Relaxed structures: R-3m AgScO2(01-12) on Pm-3m SrTiO3(110)

3 cells of AgScO2(01-12) on 3 of SrTiO3(110), with [01-1-1] along [1-11]; the film is strained by +4.6% and −0.4% in the plane and −1.8% along its normal. The learned potential PET-MAD placed the film on the substrate, for up to three pairs of terminations. DFT then relaxed up to 6 Å on each side of the interface, with the rest of the substrate held and the rest of the film rigid, and the same atoms of each slab alone.

The interface (21 Ag, 105 O, 21 Sc, 21 Sr and 21 Ti atoms), relaxed in r2SCAN+rVV10:
189
Lattice="3.902 5.5182 0 -7.804 5.5182 0 0 0 50.4" pbc="T T F"
O -5.85 4.438 7.039
O -1.948 4.438 7.039
O 1.954 4.438 7.039
O 0.002 2.602 7.945
O -3.9 8.12 7.945
O 0.002 8.12 7.945
Sr 0.002 0.075 8.121
Ti -1.95 3.034 8.068
Ti 1.952 3.034 8.068
Sr -3.901 5.593 8.121
Sr 0.001 5.593 8.121
Ti -1.95 8.552 8.068
O -5.852 6.721 9.358
O -1.95 6.721 9.358
O 1.952 6.721 9.358
O -1.952 3.964 9.618
O 1.951 3.964 9.618
O -1.952 9.482 9.618
Ti -5.851 5.583 10.845
Ti -1.949 5.583 10.845
Ti 1.953 5.583 10.845
Sr -3.901 2.793 10.892
Sr 0.001 2.793 10.892
O -3.902 5.501 10.853
O 0 5.502 10.853
Sr -3.901 8.312 10.892
O -3.902 11.02 10.853
O -1.951 1.38 12.238
O -5.853 4.139 12.238
O -1.951 4.139 12.238
O 1.951 4.139 12.238
O -5.853 6.898 12.238
O -1.951 6.898 12.238
Sr 0 0 13.618
O -3.902 2.759 13.618
Ti -1.951 2.759 13.618
O 0 2.759 13.618
Ti 1.951 2.759 13.618
Sr -3.902 5.518 13.618
Sr 0 5.518 13.618
O -3.902 8.277 13.618
Ti -1.951 8.277 13.618
O -1.951 1.38 14.997
O -5.853 4.139 14.997
O -1.951 4.139 14.997
O 1.951 4.139 14.997
O -5.853 6.898 14.997
O -1.951 6.898 14.997
O 0 0 16.377
Sr -3.902 2.759 16.377
Sr 0 2.759 16.377
Ti -5.853 5.518 16.377
O -3.902 5.518 16.377
Ti -1.951 5.518 16.377
O 0 5.518 16.377
Ti 1.951 5.518 16.377
Sr -3.902 8.277 16.377
O -1.951 1.38 17.756
O -5.853 4.139 17.756
O -1.951 4.139 17.756
O 1.951 4.139 17.756
O -5.853 6.898 17.756
O -1.951 6.898 17.756
Sr 0 0 19.136
O -3.902 2.759 19.136
Ti -1.951 2.759 19.136
O 0 2.759 19.136
Ti 1.951 2.759 19.136
Sr -3.902 5.518 19.136
Sr 0 5.518 19.136
O -3.902 8.277 19.136
Ti -1.951 8.277 19.136
O -1.923 4.107 20.508
O 1.943 4.151 20.489
O -5.843 6.927 20.548
O 1.894 6.884 20.534
O -1.98 9.674 20.453
O -1.91 6.886 20.572
Sr 0.01 2.8 21.849
O -3.918 5.501 21.814
Sr -3.87 8.247 21.758
Sr -0.011 8.268 21.83
O 0.008 0.072 21.851
Ti -5.845 5.565 21.905
Ti 1.958 5.588 21.897
O 0.009 5.384 22.038
Ti -1.984 5.486 21.99
O -1.958 9.427 23.1
O -2.208 3.982 23.229
O 2.259 4.003 23.153
O 1.918 6.833 23.339
O -5.827 6.738 23.382
O -1.992 6.725 23.406
O 0.128 2.846 24.533
Sr -0.003 0.281 24.56
Ti 2.1 3.019 24.631
Ti -2.145 8.372 24.608
Sr 0.119 5.715 24.734
Ti -1.694 2.982 24.811
Sr -3.989 5.33 24.797
O -3.982 7.827 24.96
O -0.435 8.065 25.261
O -2.353 9.865 25.598
O 2.069 4.44 25.755
O -1.779 4.483 25.791
O -2.014 1.777 26.192
O -7.199 6.334 27.14
O -4.241 4.563 27.377
Sc 0.059 8.061 27.413
Sc 2.522 5.785 27.49
Sc -6.31 4.512 27.621
Ag -5.878 7.883 27.7
Ag -0.781 4.169 27.827
Ag -3.122 6.229 27.849
O 0.5 5.99 28.003
O -1.905 7.926 27.965
O -4.497 9.486 28.102
O -1.109 0.8 29.541
O -3.593 2.698 29.569
O -6.238 4.579 29.736
Ag 0.084 2.491 30.067
Ag -2.465 4.372 30.147
Sc 0.762 6.205 30.057
Sc -1.766 8.105 30.084
Sc -4.413 9.865 30.11
Ag -5.047 6.234 30.204
O 1.292 4.172 30.591
O -1.293 6.071 30.593
O -3.832 7.888 30.611
O 0.982 6.491 32.145
O -1.619 8.331 32.145
O -4.221 10.17 32.145
Ag -1.715 2.659 32.69
Ag -4.316 4.498 32.69
Sc 1.539 4.498 32.688
Ag -6.917 6.338 32.69
Sc -1.062 6.337 32.688
Sc -3.663 8.177 32.688
O -0.506 4.344 33.231
O -3.107 6.184 33.231
O -5.708 8.023 33.231
O 1.804 4.895 34.752
O -0.797 6.734 34.752
O -3.398 8.574 34.752
Ag -0.892 1.062 35.297
Ag -3.494 2.902 35.297
Ag -6.095 4.741 35.297
Sc -0.24 4.741 35.294
Sc -2.841 6.58 35.294
Sc -5.442 8.42 35.294
O 0.317 2.748 35.837
O -2.285 4.587 35.837
O -4.886 6.427 35.837
O 0.025 5.138 37.358
O -2.576 6.977 37.358
O -5.178 8.817 37.358
Sc 0.582 3.144 37.901
Sc -2.019 4.984 37.901
Sc -4.62 6.823 37.901
Ag 1.231 6.824 37.903
Ag -1.371 8.663 37.903
Ag -3.972 10.503 37.903
O -1.462 2.991 38.443
O -4.064 4.83 38.443
O -6.665 6.67 38.443
O 0.778 3.411 39.992
O -1.823 5.251 39.992
O -4.424 7.09 39.992
Ag 1.963 5.088 40.431
Ag -0.639 6.928 40.431
Ag -3.24 8.767 40.431
Sc -1.262 3.287 40.507
Sc -3.863 5.126 40.507
Sc -6.464 6.966 40.507
O -0.748 1.252 40.893
O -3.349 3.091 40.893
O -5.951 4.931 40.893
O -1.17 3.415 42.623
O -3.771 5.254 42.623
O -6.373 7.093 42.623
Sc -0.712 1.304 42.911
Sc -3.314 3.143 42.911
Sc -5.915 4.983 42.911
Ag 0.04 5.13 42.954
Ag -2.561 6.969 42.954
Ag -5.162 8.808 42.954
O 1.223 6.801 43.361
O -1.378 8.641 43.361
O -3.98 10.48 43.361

The strained slab of R-3m AgScO2(01-12) alone (21 Ag, 42 O and 21 Sc atoms), relaxed in r2SCAN+rVV10:
84
Lattice="3.902 5.5182 0 -7.804 5.5182 0 0 0 30.24" pbc="T T F"
O -1.719 2.67 7.063
O -4.32 4.509 7.063
O -6.921 6.348 7.063
Sc -1.085 0.808 7.506
Sc -3.686 2.647 7.506
Ag -0.541 4.336 7.499
Sc -6.288 4.486 7.505
Ag -3.142 6.175 7.499
Ag -5.744 8.014 7.499
O 0.673 6.051 7.793
O -1.929 7.89 7.793
O -4.53 9.73 7.794
O -1.047 0.859 9.527
O -3.648 2.699 9.526
O -6.25 4.538 9.526
Sc 0.765 6.18 9.907
Sc -1.837 8.02 9.907
Sc -4.438 9.859 9.907
Ag 0.139 2.535 10
Ag -2.462 4.375 9.999
Ag -5.064 6.215 9.998
O 1.325 4.213 10.424
O -1.276 6.053 10.424
O -3.877 7.892 10.424
O 0.972 6.483 11.972
O -1.629 8.323 11.972
O -4.23 10.162 11.972
Ag -1.724 2.651 12.517
Ag -4.325 4.49 12.517
Sc 1.53 4.49 12.515
Ag -6.927 6.33 12.517
Sc -1.072 6.329 12.515
Sc -3.673 8.169 12.515
O -0.515 4.336 13.057
O -3.117 6.176 13.057
O -5.718 8.015 13.057
O 1.794 4.887 14.578
O -0.807 6.726 14.578
O -3.408 8.566 14.578
Ag -0.902 1.054 15.123
Ag -3.503 2.894 15.123
Ag -6.105 4.733 15.123
Sc -0.25 4.733 15.121
Sc -2.851 6.572 15.121
Sc -5.452 8.412 15.121
O 0.307 2.74 15.664
O -2.294 4.579 15.664
O -4.896 6.418 15.664
O 0.015 5.13 17.184
O -2.586 6.969 17.184
O -5.187 8.809 17.184
Sc 0.573 3.136 17.727
Sc -2.029 4.976 17.727
Sc -4.63 6.815 17.727
Ag 1.221 6.816 17.73
Ag -1.38 8.655 17.73
Ag -3.982 10.495 17.73
O -1.472 2.983 18.27
O -4.074 4.822 18.27
O -6.675 6.662 18.27
O 0.769 3.403 19.819
O -1.833 5.243 19.819
O -4.434 7.082 19.819
Sc -1.271 3.279 20.334
Sc -3.873 5.118 20.334
Ag 1.953 5.08 20.257
Ag -0.648 6.92 20.257
Sc -6.474 6.958 20.334
Ag -3.25 8.759 20.257
O -0.758 1.244 20.72
O -3.359 3.083 20.72
O -5.96 4.923 20.72
O -1.18 3.406 22.449
O -3.781 5.246 22.449
O -6.382 7.085 22.449
Sc -0.722 1.296 22.738
Sc -3.323 3.135 22.738
Sc -5.925 4.975 22.738
Ag 0.031 5.121 22.781
Ag -2.571 6.961 22.781
Ag -5.172 8.8 22.781
O 1.213 6.793 23.188
O -1.388 8.633 23.188
O -3.989 10.472 23.188
